Relaxed structures from a DFT study of PF2O adsorbed on Rh(211)

They can include metastable forms and reference structures, such as a clean host or a free molecule. Learned potentials proposed many of the starting structures, and made any amorphous part.

A slab (F2OPRh72), relaxed in rev-vdW-DF2 with the first 36 atoms held:
76
Lattice="10.4379 0 0 -2.0876 10.227 0 0 0 25" pbc="T T F"
Rh 9.394 0.852 6
Rh 7.307 2.557 6
Rh 5.219 4.261 6
Rh 3.131 5.966 6
Rh 1.044 7.67 6
Rh -1.044 9.375 6
Rh 3.479 0 6.778
Rh 1.392 1.704 6.778
Rh -0.696 3.409 6.778
Rh 7.654 5.114 6.778
Rh 5.567 6.818 6.778
Rh 3.479 8.523 6.778
Rh 5.915 0.852 7.556
Rh 3.827 2.557 7.556
Rh 1.74 4.261 7.556
Rh -0.348 5.966 7.556
Rh 8.002 7.67 7.556
Rh 5.915 9.375 7.556
Rh 0 0 8.334
Rh 8.35 1.704 8.334
Rh 6.263 3.409 8.334
Rh 4.175 5.114 8.334
Rh 2.088 6.818 8.334
Rh 0 8.523 8.334
Rh 2.436 0.852 9.112
Rh 0.348 2.557 9.112
Rh 8.698 4.261 9.112
Rh 6.611 5.966 9.112
Rh 4.523 7.67 9.112
Rh 2.436 9.375 9.112
Rh 6.959 0 9.89
Rh 4.871 1.704 9.89
Rh 2.783 3.409 9.89
Rh 0.696 5.114 9.89
Rh -1.392 6.818 9.89
Rh 6.959 8.523 9.89
Rh 9.382 0.837 10.656
Rh 7.297 2.542 10.66
Rh 5.209 4.246 10.658
Rh 3.115 5.951 10.655
Rh 1.031 7.657 10.655
Rh -1.054 9.361 10.656
Rh 1.375 1.679 11.401
Rh 9.729 3.385 11.397
Rh 7.64 5.094 11.393
Rh 5.544 6.796 11.399
Rh 3.456 8.504 11.399
Rh 1.375 10.209 11.401
Rh 5.907 0.856 12.187
Rh 3.82 2.562 12.187
Rh 1.753 4.249 12.209
Rh -0.343 5.959 12.181
Rh 8.001 7.671 12.178
Rh 5.903 9.382 12.186
Rh 10.433 -0.001 13.04
Rh 8.351 1.708 13.041
Rh 6.263 3.412 13.035
Rh 4.175 5.113 13.026
Rh 2.089 6.814 13.036
Rh -0.001 8.526 13.04
Rh 2.42 0.837 13.698
Rh 0.339 2.553 13.693
Rh 8.683 4.255 13.692
Rh 6.605 5.961 13.693
Rh 4.518 7.663 13.695
Rh 2.429 9.346 13.696
Rh 0.643 5.085 14.416
Rh 9.01 6.779 14.415
Rh 6.923 8.479 14.416
Rh 4.834 10.187 14.421
Rh 4.85 1.649 14.459
Rh 2.748 3.403 14.468
P 4.304 2.284 16.507
O 3.114 3.266 16.523
F 5.452 2.975 17.349
F 3.946 1.139 17.539

A slab (F2OPRh72), relaxed in rev-vdW-DF2 with the first 36 atoms held:
76
Lattice="10.4379 0 0 -2.0876 10.227 0 0 0 25" pbc="T T F"
Rh 9.394 0.852 6
Rh 7.307 2.557 6
Rh 5.219 4.261 6
Rh 3.131 5.966 6
Rh 1.044 7.67 6
Rh -1.044 9.375 6
Rh 3.479 0 6.778
Rh 1.392 1.704 6.778
Rh -0.696 3.409 6.778
Rh 7.654 5.114 6.778
Rh 5.567 6.818 6.778
Rh 3.479 8.523 6.778
Rh 5.915 0.852 7.556
Rh 3.827 2.557 7.556
Rh 1.74 4.261 7.556
Rh -0.348 5.966 7.556
Rh 8.002 7.67 7.556
Rh 5.915 9.375 7.556
Rh 0 0 8.334
Rh 8.35 1.704 8.334
Rh 6.263 3.409 8.334
Rh 4.175 5.114 8.334
Rh 2.088 6.818 8.334
Rh 0 8.523 8.334
Rh 2.436 0.852 9.112
Rh 0.348 2.557 9.112
Rh 8.698 4.261 9.112
Rh 6.611 5.966 9.112
Rh 4.523 7.67 9.112
Rh 2.436 9.375 9.112
Rh 6.959 0 9.89
Rh 4.871 1.704 9.89
Rh 2.783 3.409 9.89
Rh 0.696 5.114 9.89
Rh -1.392 6.818 9.89
Rh 6.959 8.523 9.89
Rh -1.047 9.371 10.646
Rh 9.38 0.84 10.658
Rh 7.293 2.544 10.659
Rh 5.21 4.25 10.658
Rh 3.122 5.95 10.659
Rh 1.035 7.654 10.658
Rh 1.374 1.685 11.393
Rh 9.717 3.395 11.396
Rh 7.627 5.094 11.412
Rh 5.553 6.787 11.412
Rh 3.471 8.495 11.396
Rh 1.376 10.206 11.393
Rh 5.919 0.845 12.178
Rh 3.826 2.555 12.178
Rh 1.731 4.264 12.178
Rh -0.372 5.984 12.209
Rh 8.005 7.673 12.171
Rh 5.938 9.355 12.209
Rh 0.01 0.004 13.03
Rh 8.355 1.7 13.04
Rh 6.26 3.391 13.039
Rh 4.158 5.107 13.038
Rh 2.083 6.822 13.04
Rh 0.003 8.533 13.03
Rh 2.431 0.847 13.694
Rh 0.348 2.546 13.691
Rh 8.704 4.23 13.689
Rh 4.491 7.67 13.689
Rh 2.425 9.372 13.691
Rh 6.57 5.915 13.783
Rh 4.838 1.66 14.418
Rh 2.747 3.367 14.418
Rh 0.674 5.065 14.415
Rh -1.382 6.788 14.44
Rh 6.927 8.526 14.441
Rh 4.828 10.196 14.416
P 6.772 6.157 15.957
O 7.753 7.36 16.202
F 7.331 4.974 16.848
F 5.5 6.468 16.846

A slab (F2OPRh72), relaxed in rev-vdW-DF2 with the first 36 atoms held:
76
Lattice="10.4379 0 0 -2.0876 10.227 0 0 0 25" pbc="T T F"
Rh 9.394 0.852 6
Rh 7.307 2.557 6
Rh 5.219 4.261 6
Rh 3.131 5.966 6
Rh 1.044 7.67 6
Rh -1.044 9.375 6
Rh 3.479 0 6.778
Rh 1.392 1.704 6.778
Rh -0.696 3.409 6.778
Rh 7.654 5.114 6.778
Rh 5.567 6.818 6.778
Rh 3.479 8.523 6.778
Rh 5.915 0.852 7.556
Rh 3.827 2.557 7.556
Rh 1.74 4.261 7.556
Rh -0.348 5.966 7.556
Rh 8.002 7.67 7.556
Rh 5.915 9.375 7.556
Rh 0 0 8.334
Rh 8.35 1.704 8.334
Rh 6.263 3.409 8.334
Rh 4.175 5.114 8.334
Rh 2.088 6.818 8.334
Rh 0 8.523 8.334
Rh 2.436 0.852 9.112
Rh 0.348 2.557 9.112
Rh 8.698 4.261 9.112
Rh 6.611 5.966 9.112
Rh 4.523 7.67 9.112
Rh 2.436 9.375 9.112
Rh 6.959 0 9.89
Rh 4.871 1.704 9.89
Rh 2.783 3.409 9.89
Rh 0.696 5.114 9.89
Rh -1.392 6.818 9.89
Rh 6.959 8.523 9.89
Rh 9.387 0.843 10.637
Rh 7.289 2.547 10.644
Rh -1.05 9.356 10.644
Rh 5.202 4.252 10.655
Rh 3.125 5.958 10.653
Rh 1.038 7.652 10.655
Rh 1.37 1.681 11.408
Rh 9.723 3.383 11.408
Rh 7.634 5.09 11.402
Rh 5.548 6.797 11.398
Rh 3.462 8.5 11.398
Rh 1.373 10.202 11.402
Rh 5.92 0.844 12.182
Rh 3.821 2.561 12.177
Rh 1.712 4.227 12.198
Rh -0.342 5.96 12.177
Rh 7.994 7.674 12.182
Rh 5.914 9.374 12.174
Rh 8.313 1.725 12.971
Rh 6.251 3.418 13.029
Rh 4.17 5.114 13.047
Rh 2.089 6.813 13.047
Rh 0.011 8.513 13.029
Rh -2.06 10.194 12.971
Rh 2.447 0.838 13.696
Rh 8.682 4.27 13.696
Rh 6.605 5.995 13.699
Rh 4.511 7.656 13.696
Rh 2.465 9.375 13.699
Rh 0.281 2.475 13.859
Rh 4.839 1.674 14.415
Rh 2.754 3.359 14.421
Rh 0.653 5.075 14.421
Rh 9.023 6.78 14.415
Rh 6.946 0.022 14.459
Rh 6.983 8.514 14.459
O 8.8 0.124 15.627
P 9.804 1.352 15.57
F 0.491 0.834 16.569
F 9.076 2.349 16.572

A slab (F2OPRh72), relaxed in rev-vdW-DF2 with the first 36 atoms held:
76
Lattice="10.4379 0 0 -2.0876 10.227 0 0 0 25" pbc="T T F"
Rh 9.394 0.852 6
Rh 7.307 2.557 6
Rh 5.219 4.261 6
Rh 3.131 5.966 6
Rh 1.044 7.67 6
Rh -1.044 9.375 6
Rh 3.479 0 6.778
Rh 1.392 1.704 6.778
Rh -0.696 3.409 6.778
Rh 7.654 5.114 6.778
Rh 5.567 6.818 6.778
Rh 3.479 8.523 6.778
Rh 5.915 0.852 7.556
Rh 3.827 2.557 7.556
Rh 1.74 4.261 7.556
Rh -0.348 5.966 7.556
Rh 8.002 7.67 7.556
Rh 5.915 9.375 7.556
Rh 0 0 8.334
Rh 8.35 1.704 8.334
Rh 6.263 3.409 8.334
Rh 4.175 5.114 8.334
Rh 2.088 6.818 8.334
Rh 0 8.523 8.334
Rh 2.436 0.852 9.112
Rh 0.348 2.557 9.112
Rh 8.698 4.261 9.112
Rh 6.611 5.966 9.112
Rh 4.523 7.67 9.112
Rh 2.436 9.375 9.112
Rh 6.959 0 9.89
Rh 4.871 1.704 9.89
Rh 2.783 3.409 9.89
Rh 0.696 5.114 9.89
Rh -1.392 6.818 9.89
Rh 6.959 8.523 9.89
Rh 9.388 0.833 10.644
Rh 7.299 2.548 10.638
Rh 5.202 4.252 10.644
Rh 3.115 5.956 10.655
Rh 1.037 7.662 10.653
Rh -1.05 9.356 10.655
Rh 1.373 1.679 11.402
Rh 9.72 3.385 11.408
Rh 7.636 5.087 11.408
Rh 5.546 6.795 11.402
Rh 3.461 8.501 11.398
Rh 1.375 10.204 11.398
Rh 5.914 0.851 12.173
Rh 3.832 2.549 12.182
Rh 1.733 4.266 12.177
Rh -0.376 5.931 12.198
Rh 8.008 7.664 12.177
Rh 5.906 9.378 12.182
Rh 8.378 1.671 12.971
Rh 6.225 3.429 12.971
Rh 4.163 5.122 13.029
Rh 2.083 6.818 13.047
Rh 0.001 8.517 13.047
Rh -2.076 10.217 13.029
Rh 2.465 0.853 13.699
Rh 0.36 2.542 13.696
Rh 6.594 5.974 13.696
Rh 4.518 7.699 13.699
Rh 2.424 9.36 13.696
Rh 8.632 4.179 13.859
Rh 2.751 3.378 14.415
Rh 0.666 5.064 14.421
Rh 9.003 6.779 14.422
Rh 6.935 8.485 14.415
Rh 4.858 1.727 14.459
Rh 4.896 10.219 14.459
O 6.712 1.828 15.627
P 7.716 3.057 15.569
F 8.84 2.54 16.569
F 6.987 4.054 16.572
